Relaxed structures from a DFT study of Sb on Zr's site in HfZrO4 (P-1)

They can include metastable forms and reference structures, such as a clean host or a free molecule. Learned potentials proposed many of the starting structures, and made any amorphous part.

A periodic cell (Hf24O96SbZr23, charge +1), relaxed in r2SCAN:
144
Lattice="4.2063 -10.4216 -5.2528 -4.2767 -10.3946 5.2606 -6.9153 -0.0147 -10.4522" pbc="T T T"
Zr -3.635 -10.667 -14.2
O -2.422 -9.147 -12.878
O -4.324 -11.313 -12.29
O -4.311 -6.097 -12.262
Sb -0.889 -10.263 -12.102
Hf -3.172 -12.809 -11.56
Hf -3.143 -7.61 -11.523
O -4.876 -13.884 -11.273
O -4.863 -8.689 -11.264
O -1.556 -11.562 -10.671
O -6.735 -16.907 -10.568
O -6.713 -11.701 -10.574
O -6.713 -6.497 -10.573
O -6.692 -1.294 -10.565
O -2.101 -9.092 -10.294
O -3.924 -17.367 -9.659
O -3.868 -12.165 -9.664
O -3.91 -6.941 -9.655
Hf -5.637 -18.418 -9.375
Hf -5.623 -13.232 -9.373
Hf -0.518 -8.053 -9.365
Hf -5.629 -8.02 -9.371
Hf -5.573 -2.828 -9.395
Zr -7.873 -15.845 -8.925
Zr -2.727 -15.837 -8.948
Zr -7.85 -10.64 -8.933
Zr -2.725 -10.604 -8.944
Zr -7.839 -5.429 -8.938
Zr -2.697 -5.436 -8.945
O -4.462 -14.753 -8.667
O -4.46 -9.535 -8.66
O 0.686 -9.546 -8.671
O -4.423 -4.33 -8.663
O -6.259 -11.773 -7.959
O -1.145 -11.779 -8.001
O -6.252 -6.551 -7.956
O -1.126 -6.58 -7.965
O -6.306 -17.013 -7.95
O -6.145 -1.311 -7.941
O -6.761 -14.27 -7.722
O -1.639 -14.276 -7.737
O -1.621 -9.067 -7.713
O -6.757 -9.049 -7.722
O -6.732 -3.814 -7.736
O -3.477 -16.532 -7.046
O -8.566 -11.29 -7.011
O -3.437 -11.286 -7.023
O 1.692 -11.305 -7.049
O -8.557 -6.078 -7.012
O -3.424 -6.077 -7.022
Zr -5.163 -10.184 -6.751
Zr -0.033 -10.2 -6.757
Zr -5.188 -15.403 -6.74
Zr -5.151 -4.976 -6.749
Hf -2.303 -18.033 -6.334
Hf -7.393 -12.804 -6.313
Hf -2.275 -12.807 -6.331
Hf -7.383 -7.585 -6.313
Hf -2.257 -7.595 -6.313
O -4.087 -19.185 -6.042
O -9.114 -13.873 -6.013
O -3.989 -13.893 -6.036
O -9.095 -8.677 -6
O -3.979 -8.664 -6.032
O 1.166 -8.69 -6.042
O -3.952 -3.46 -6.035
O -0.742 -16.919 -5.365
O -0.708 -11.703 -5.362
O -5.853 -16.884 -5.324
O -5.816 -11.692 -5.343
O -5.822 -6.466 -5.335
O -0.682 -6.487 -5.347
O -1.185 -14.357 -5.122
O -6.311 -14.332 -5.101
O -6.295 -9.127 -5.108
O -1.161 -9.137 -5.113
O -6.266 -3.881 -5.108
O -1.15 -3.927 -5.127
O -3.072 -17.391 -4.465
O 2.124 -6.944 -4.451
O -3.024 -12.162 -4.422
O 2.105 -12.161 -4.446
O -8.139 -12.137 -4.413
O -3.005 -6.944 -4.416
O -2.982 -1.736 -4.432
Hf 0.375 -13.24 -4.156
Hf 0.405 -8.022 -4.152
Hf -4.736 -13.239 -4.135
Hf -4.719 -8.015 -4.133
Hf -4.685 -2.818 -4.129
Zr -1.861 -15.865 -3.726
Zr -6.905 -10.637 -3.732
Zr -1.831 -10.639 -3.715
Zr -1.805 -5.428 -3.709
O -3.583 -14.761 -3.436
O 1.557 -14.738 -3.446
O -8.682 -9.553 -3.378
O -3.567 -9.54 -3.429
O 1.599 -9.52 -3.438
O -3.541 -4.321 -3.428
O -0.265 -16.974 -2.743
O -5.403 -11.769 -2.714
O -0.242 -11.77 -2.743
O -5.367 -6.57 -2.714
O -0.226 -6.563 -2.737
O -0.759 -19.467 -2.482
O -5.873 -14.257 -2.478
O -0.757 -14.265 -2.508
O -5.87 -9.063 -2.485
O -0.722 -9.059 -2.502
O -0.711 -3.852 -2.509
O -2.576 -16.51 -1.808
O -7.7 -11.275 -1.781
O -2.55 -11.288 -1.795
O -2.535 -6.081 -1.795
Zr -4.292 -15.392 -1.503
Zr 0.83 -15.39 -1.533
Zr -4.271 -10.185 -1.5
Zr 0.853 -10.185 -1.526
Zr -4.265 -4.986 -1.504
Zr 0.876 -4.988 -1.532
Hf -1.399 -18.002 -1.079
Hf -6.501 -12.808 -1.051
Hf -1.377 -12.8 -1.089
Hf -1.364 -7.593 -1.089
Hf -1.345 -2.397 -1.094
O -3.097 -13.876 -0.799
O -3.084 -8.669 -0.796
O -3.067 -3.469 -0.799
O -4.938 -11.682 -0.097
O -0.277 -14.33 0.113
O -5.411 -9.128 0.134
O -0.274 -9.127 0.111
O -0.244 -3.924 0.104
O -0.297 -19.527 0.159
O -2.126 -12.144 0.81
O -2.121 -6.933 0.809
Hf -3.846 -13.214 1.103
Hf -3.834 -8.016 1.103
Zr -6.065 -10.618 1.553
O -2.68 -14.728 1.81
O -2.664 -9.524 1.814
O -4.478 -11.757 2.524
Zr -3.378 -10.178 3.734

A periodic cell (Hf12O48SbZr11, charge +1), relaxed in HSE06:
72
Lattice="-6.0065 5.1987 -5.2178 -6.0416 -5.2094 -5.2139 -3.3502 0.0228 10.493" pbc="T T T"
O -8.581 -0.906 -7.046
Sb -10.218 0.152 -6.838
Hf -7.362 -2.404 -6.289
Hf -7.37 2.78 -6.323
O -9.16 1.604 -6.016
O -10.893 -1.101 -5.426
O -6.257 1.259 -5.108
O -6.274 -3.931 -5.045
O -11.458 1.362 -4.979
O -8.137 3.455 -4.465
O -8.112 -1.71 -4.422
Hf -9.802 -2.821 -4.095
Hf -9.861 2.372 -4.082
Zr -12.068 -0.161 -3.663
Zr -6.929 -0.217 -3.683
O -8.626 0.904 -3.373
O -5.37 -1.376 -2.714
O -10.496 -1.338 -2.739
O -5.264 3.902 -2.73
O -5.798 1.374 -2.486
O -5.736 -3.942 -2.364
O -10.936 1.35 -2.424
O -12.801 -0.88 -1.77
O -7.661 -0.886 -1.793
O -2.553 -0.926 -1.821
O -7.653 4.284 -1.846
Zr -9.346 0.228 -1.488
Zr -4.234 0.228 -1.506
Zr -14.498 0.221 -1.445
Hf -6.463 2.828 -1.071
Hf -6.47 -2.38 -1.019
O -8.159 1.732 -0.755
O -3.031 1.71 -0.773
O -8.187 -3.495 -0.747
O -10.031 -1.268 -0.099
O -4.915 -1.227 -0.086
O -5.349 1.342 0.146
O -10.473 1.284 0.17
O -12.346 -1.705 0.831
O -7.251 -1.678 0.828
O -7.157 3.507 0.805
Hf -8.945 -2.815 1.132
Hf -8.902 2.408 1.127
Zr -0.938 -0.257 1.496
Zr -11.118 -0.217 1.521
Zr -6.033 -0.194 1.554
O -2.58 0.916 1.841
O -7.774 -4.298 1.885
O -12.868 0.872 1.885
O -7.731 0.919 1.868
O -9.629 -1.34 2.54
O -4.466 -1.336 2.526
O -9.576 3.855 2.55
O -10.072 -3.859 2.808
O -10.059 1.343 2.773
O -4.895 1.35 2.765
O -6.775 -0.88 3.442
Zr -3.342 0.229 3.741
Zr -8.473 0.234 3.754
Hf -5.583 -2.368 4.179
Hf -5.564 2.836 4.152
O -7.296 -3.479 4.499
O -7.277 1.728 4.474
O -4.002 -1.257 5.145
O -9.135 -1.265 5.157
O -9.162 3.928 5.152
O -4.469 1.285 5.386
O -6.325 -1.71 6.065
Hf -8.009 2.395 6.339
Hf -8.039 -2.779 6.363
Zr -5.133 -0.204 6.793
O -6.843 0.9 7.092

A periodic cell (Hf12O48SbZr11, net moment 1 μB), relaxed in HSE06:
72
Lattice="-6.0065 5.1987 -5.2178 -6.0416 -5.2094 -5.2139 -3.3502 0.0228 10.493" pbc="T T T"
O -8.497 -0.875 -7.038
Sb -10.184 0.197 -6.803
Hf -7.356 -2.418 -6.291
Hf -7.344 2.812 -6.308
O -9.093 1.731 -6.01
O -10.945 -1.295 -5.268
O -6.277 -3.942 -5.102
O -6.254 1.261 -5.1
O -11.448 1.337 -4.99
O -8.109 -1.732 -4.409
O -8.104 3.468 -4.424
Hf -9.84 -2.809 -4.1
Hf -9.838 2.385 -4.094
Zr -12.045 -0.207 -3.663
Zr -6.924 -0.223 -3.682
O -8.634 0.881 -3.389
O -10.471 -1.342 -2.681
O -5.336 -1.338 -2.717
O -5.327 3.839 -2.735
O -5.844 -3.839 -2.507
O -5.812 1.344 -2.478
O -10.935 1.347 -2.429
O -12.789 -0.874 -1.759
O -7.65 -0.88 -1.787
O -2.522 -0.876 -1.803
O -7.641 4.321 -1.797
Zr -14.5 0.225 -1.467
Zr -9.356 0.227 -1.489
Zr -4.242 0.224 -1.505
Hf -6.462 -2.394 -1.056
Hf -6.452 2.826 -1.061
O -8.198 -3.474 -0.767
O -8.172 1.733 -0.761
O -3.053 1.741 -0.794
O -10.027 -1.264 -0.079
O -4.904 -1.254 -0.095
O -5.364 1.273 0.144
O -10.488 1.279 0.163
O -7.238 -1.699 0.826
O -7.215 3.499 0.828
O -12.346 -1.711 0.852
Hf -8.937 -2.818 1.127
Hf -8.92 2.405 1.129
Zr -11.11 -0.218 1.535
Zr -6.032 -0.213 1.549
Zr -0.908 -0.226 1.526
O -2.618 0.875 1.819
O -7.767 -4.316 1.859
O -12.861 0.889 1.866
O -7.743 0.894 1.853
O -9.582 -1.338 2.537
O -4.464 -1.337 2.524
O -9.571 3.87 2.54
O -10.074 -3.849 2.783
O -10.055 1.357 2.776
O -4.923 1.355 2.761
O -6.772 -0.871 3.454
Zr -8.479 0.237 3.748
Zr -3.345 0.231 3.726
Hf -5.583 -2.374 4.175
Hf -5.561 2.83 4.166
O -7.304 -3.468 4.482
O -7.285 1.741 4.465
O -4.014 -1.257 5.138
O -9.141 -1.258 5.16
O -9.13 3.948 5.151
O -4.472 1.284 5.377
O -6.328 -1.715 6.073
Hf -8.067 -2.78 6.358
Hf -8.03 2.397 6.356
Zr -5.137 -0.204 6.788
O -6.85 0.897 7.08

A periodic cell (Hf12O48SbZr11, charge -1), relaxed in HSE06:
72
Lattice="-6.0065 5.1987 -5.2178 -6.0416 -5.2094 -5.2139 -3.3502 0.0228 10.493" pbc="T T T"
O -8.39 -0.861 -7.049
Sb -10.101 0.215 -6.792
Hf -7.351 -2.436 -6.297
Hf -7.334 2.83 -6.302
O -9.056 1.788 -6
O -6.278 -3.964 -5.15
O -11.023 -1.416 -5.151
O -6.258 1.249 -5.103
O -11.486 1.371 -4.934
O -8.113 -1.75 -4.408
O -8.101 3.48 -4.417
Hf -9.858 -2.818 -4.099
Hf -9.832 2.385 -4.101
Zr -12.042 -0.228 -3.67
Zr -6.922 -0.239 -3.68
O -8.638 0.864 -3.398
O -5.44 3.739 -2.784
O -5.31 -1.33 -2.719
O -5.956 -3.763 -2.612
O -10.457 -1.35 -2.647
O -5.821 1.295 -2.467
O -10.924 1.333 -2.416
O -12.789 -0.884 -1.765
O -7.645 -0.897 -1.795
O -2.507 -0.86 -1.805
O -7.652 4.331 -1.776
Zr -14.503 0.22 -1.486
Zr -9.352 0.212 -1.488
Zr -4.247 0.209 -1.502
Hf -6.454 -2.422 -1.073
Hf -6.458 2.821 -1.057
O -8.21 -3.474 -0.782
O -8.176 1.72 -0.766
O -3.07 1.757 -0.812
O -10.034 -1.27 -0.072
O -4.899 -1.276 -0.103
O -5.372 1.224 0.136
O -10.489 1.271 0.156
O -7.251 -1.691 0.81
O -7.286 3.525 0.822
O -12.355 -1.718 0.86
Hf -8.929 -2.825 1.116
Hf -8.93 2.402 1.121
Zr -11.105 -0.228 1.529
Zr -6.042 -0.228 1.533
Zr -0.901 -0.223 1.534
O -2.656 0.833 1.807
O -12.838 0.909 1.822
O -7.746 0.894 1.846
O -7.773 -4.323 1.85
O -4.477 -1.35 2.519
O -9.528 -1.349 2.52
O -9.581 3.875 2.526
O -10.082 -3.849 2.758
O -10.047 1.363 2.773
O -4.944 1.355 2.757
O -6.771 -0.875 3.451
Zr -8.483 0.226 3.737
Zr -3.35 0.223 3.717
Hf -5.591 -2.384 4.173
Hf -5.568 2.821 4.173
O -7.313 -3.467 4.459
O -7.293 1.734 4.451
O -4.032 -1.263 5.128
O -9.116 3.946 5.132
O -9.145 -1.268 5.16
O -4.479 1.279 5.368
O -6.338 -1.715 6.066
Hf -8.084 -2.795 6.347
Hf -8.049 2.379 6.354
Zr -5.153 -0.208 6.776
O -6.855 0.895 7.075

A periodic cell (Hf12O48SbZr11, charge +1), relaxed in DD-RSH-CAM:
72
Lattice="-6.0065 5.1987 -5.2178 -6.0416 -5.2094 -5.2139 -3.3502 0.0228 10.493" pbc="T T T"
O -8.591 -0.928 -7.078
Sb -10.204 0.136 -6.877
Hf -7.36 -2.41 -6.291
Hf -7.379 2.772 -6.328
O -9.184 1.575 -6.01
O -10.919 -1.045 -5.456
O -6.248 1.254 -5.102
O -6.258 -3.937 -5.029
O -11.501 1.429 -4.9
O -8.146 3.462 -4.486
O -8.122 -1.697 -4.444
Hf -9.788 -2.829 -4.079
Hf -9.861 2.373 -4.073
Zr -6.935 -0.224 -3.684
Zr -12.071 -0.149 -3.661
O -8.615 0.914 -3.358
O -10.509 -1.341 -2.754
O -5.265 3.905 -2.755
O -5.382 -1.376 -2.721
O -5.785 1.371 -2.477
O -10.915 1.341 -2.4
O -5.71 -3.95 -2.333
O -7.661 4.263 -1.871
O -12.812 -0.892 -1.783
O -7.673 -0.903 -1.817
O -2.566 -0.942 -1.839
Zr -9.332 0.227 -1.485
Zr -4.226 0.235 -1.504
Zr -14.493 0.218 -1.442
Hf -6.464 2.832 -1.067
Hf -6.465 -2.384 -1.01
O -3.016 1.694 -0.752
O -8.175 -3.51 -0.73
O -8.142 1.716 -0.737
O -10.047 -1.269 -0.113
O -4.93 -1.203 -0.09
O -10.453 1.283 0.181
O -5.334 1.364 0.156
O -12.354 -1.694 0.809
O -7.278 -1.642 0.805
O -7.166 3.532 0.785
Hf -8.942 -2.816 1.13
Hf -8.896 2.414 1.129
Zr -0.94 -0.267 1.493
Zr -11.109 -0.223 1.509
Zr -6.039 -0.192 1.554
O -7.769 -4.282 1.91
O -12.857 0.871 1.88
O -7.717 0.942 1.891
O -2.565 0.921 1.863
O -9.638 -1.345 2.531
O -4.481 -1.336 2.52
O -9.591 3.855 2.543
O -10.062 -3.867 2.822
O -10.053 1.332 2.781
O -4.875 1.338 2.778
O -6.788 -0.894 3.422
Zr -3.333 0.225 3.749
Zr -8.472 0.234 3.755
Hf -5.57 2.831 4.144
Hf -5.585 -2.368 4.177
O -7.287 -3.491 4.513
O -7.268 1.709 4.488
O -9.144 -1.27 5.147
O -4.011 -1.258 5.138
O -9.18 3.923 5.142
O -4.456 1.282 5.396
O -6.334 -1.697 6.049
Hf -8.003 2.387 6.336
Hf -8.035 -2.771 6.364
Zr -5.134 -0.206 6.792
O -6.828 0.913 7.11

A periodic cell (Hf12O48SbZr11, net moment 1 μB), relaxed in DD-RSH-CAM:
72
Lattice="-6.0065 5.1987 -5.2178 -6.0416 -5.2094 -5.2139 -3.3502 0.0228 10.493" pbc="T T T"
O -8.521 -0.901 -7.065
Sb -10.159 0.202 -6.821
Hf -7.361 -2.421 -6.29
Hf -7.35 2.813 -6.31
O -9.084 1.699 -5.994
O -10.957 -1.304 -5.268
O -6.266 -3.938 -5.094
O -6.242 1.262 -5.092
O -11.452 1.359 -4.959
O -8.12 -1.712 -4.432
O -8.119 3.488 -4.449
Hf -9.837 -2.807 -4.101
Hf -9.838 2.385 -4.093
Zr -12.051 -0.204 -3.667
Zr -6.931 -0.223 -3.683
O -8.62 0.904 -3.366
O -5.345 3.839 -2.751
O -10.486 -1.339 -2.686
O -5.352 -1.334 -2.725
O -5.819 -3.838 -2.499
O -5.796 1.342 -2.468
O -10.916 1.345 -2.414
O -12.805 -0.899 -1.785
O -7.664 -0.905 -1.812
O -2.539 -0.903 -1.829
O -7.656 4.298 -1.823
Zr -14.491 0.224 -1.465
Zr -9.344 0.226 -1.484
Zr -4.236 0.223 -1.503
Hf -6.454 2.828 -1.059
Hf -6.464 -2.396 -1.05
O -3.037 1.716 -0.771
O -8.184 -3.497 -0.744
O -8.155 1.711 -0.738
O -10.041 -1.265 -0.086
O -4.916 -1.255 -0.105
O -10.473 1.28 0.176
O -5.351 1.273 0.153
O -12.359 -1.689 0.829
O -7.257 -1.672 0.802
O -7.234 3.528 0.802
Hf -8.93 -2.818 1.128
Hf -8.912 2.407 1.127
Zr -11.111 -0.222 1.528
Zr -6.041 -0.212 1.545
Zr -0.916 -0.228 1.522
O -2.601 0.898 1.845
O -7.753 -4.29 1.887
O -12.848 0.906 1.889
O -7.726 0.922 1.879
O -9.599 -1.337 2.529
O -4.481 -1.336 2.515
O -9.588 3.871 2.532
O -10.059 -3.853 2.792
O -10.04 1.353 2.785
O -4.906 1.354 2.77
O -6.788 -0.896 3.43
Zr -3.338 0.231 3.728
Zr -8.47 0.237 3.75
Hf -5.588 -2.374 4.177
Hf -5.566 2.83 4.167
O -7.288 -3.492 4.507
O -7.271 1.718 4.488
O -4.028 -1.259 5.128
O -9.144 3.945 5.139
O -9.152 -1.264 5.15
O -4.458 1.286 5.387
O -6.342 -1.694 6.051
Hf -8.064 -2.776 6.355
Hf -8.025 2.396 6.356
Zr -5.146 -0.203 6.785
O -6.834 0.921 7.105

A periodic cell (Hf12O48SbZr11, charge -1), relaxed in DD-RSH-CAM:
72
Lattice="-6.0065 5.1987 -5.2178 -6.0416 -5.2094 -5.2139 -3.3502 0.0228 10.493" pbc="T T T"
O -8.404 -0.884 -7.079
Sb -10.066 0.226 -6.8
Hf -7.355 -2.439 -6.295
Hf -7.334 2.835 -6.305
O -9.036 1.762 -5.981
O -6.266 -3.96 -5.146
O -11.046 -1.441 -5.136
O -6.245 1.251 -5.095
O -11.48 1.38 -4.917
O -8.128 -1.726 -4.431
O -8.116 3.505 -4.443
Hf -9.86 -2.817 -4.1
Hf -9.831 2.387 -4.099
Zr -12.047 -0.231 -3.673
Zr -6.928 -0.238 -3.68
O -8.622 0.889 -3.375
O -5.463 3.732 -2.798
O -5.325 -1.322 -2.729
O -5.941 -3.758 -2.615
O -10.471 -1.345 -2.648
O -5.806 1.291 -2.459
O -10.908 1.333 -2.404
O -12.805 -0.908 -1.79
O -7.66 -0.919 -1.819
O -2.525 -0.886 -1.832
O -7.67 4.31 -1.797
Zr -14.497 0.221 -1.484
Zr -9.347 0.212 -1.487
Zr -4.244 0.207 -1.501
Hf -6.458 -2.424 -1.073
Hf -6.465 2.819 -1.057
O -8.196 -3.497 -0.759
O -3.056 1.732 -0.789
O -8.161 1.697 -0.742
O -10.045 -1.271 -0.078
O -4.91 -1.283 -0.115
O -5.359 1.215 0.144
O -10.476 1.273 0.167
O -12.368 -1.696 0.839
O -7.264 -1.672 0.787
O -7.311 3.553 0.797
Hf -8.922 -2.824 1.118
Hf -8.926 2.403 1.122
Zr -11.102 -0.23 1.521
Zr -6.048 -0.231 1.529
Zr -0.909 -0.221 1.534
O -2.642 0.857 1.833
O -7.758 -4.301 1.875
O -12.819 0.936 1.855
O -7.729 0.916 1.868
O -9.538 -1.344 2.51
O -4.491 -1.347 2.51
O -9.595 3.878 2.518
O -10.068 -3.851 2.767
O -10.032 1.359 2.782
O -4.931 1.354 2.767
O -6.787 -0.9 3.427
Zr -8.474 0.227 3.738
Zr -3.346 0.225 3.719
Hf -5.595 -2.384 4.172
Hf -5.572 2.822 4.173
O -7.297 -3.491 4.485
O -7.277 1.712 4.473
O -4.048 -1.264 5.118
O -9.127 3.945 5.12
O -9.158 -1.272 5.15
O -4.466 1.284 5.379
O -6.353 -1.692 6.044
Hf -8.083 -2.79 6.346
Hf -8.048 2.379 6.356
Zr -5.16 -0.207 6.773
O -6.841 0.918 7.098
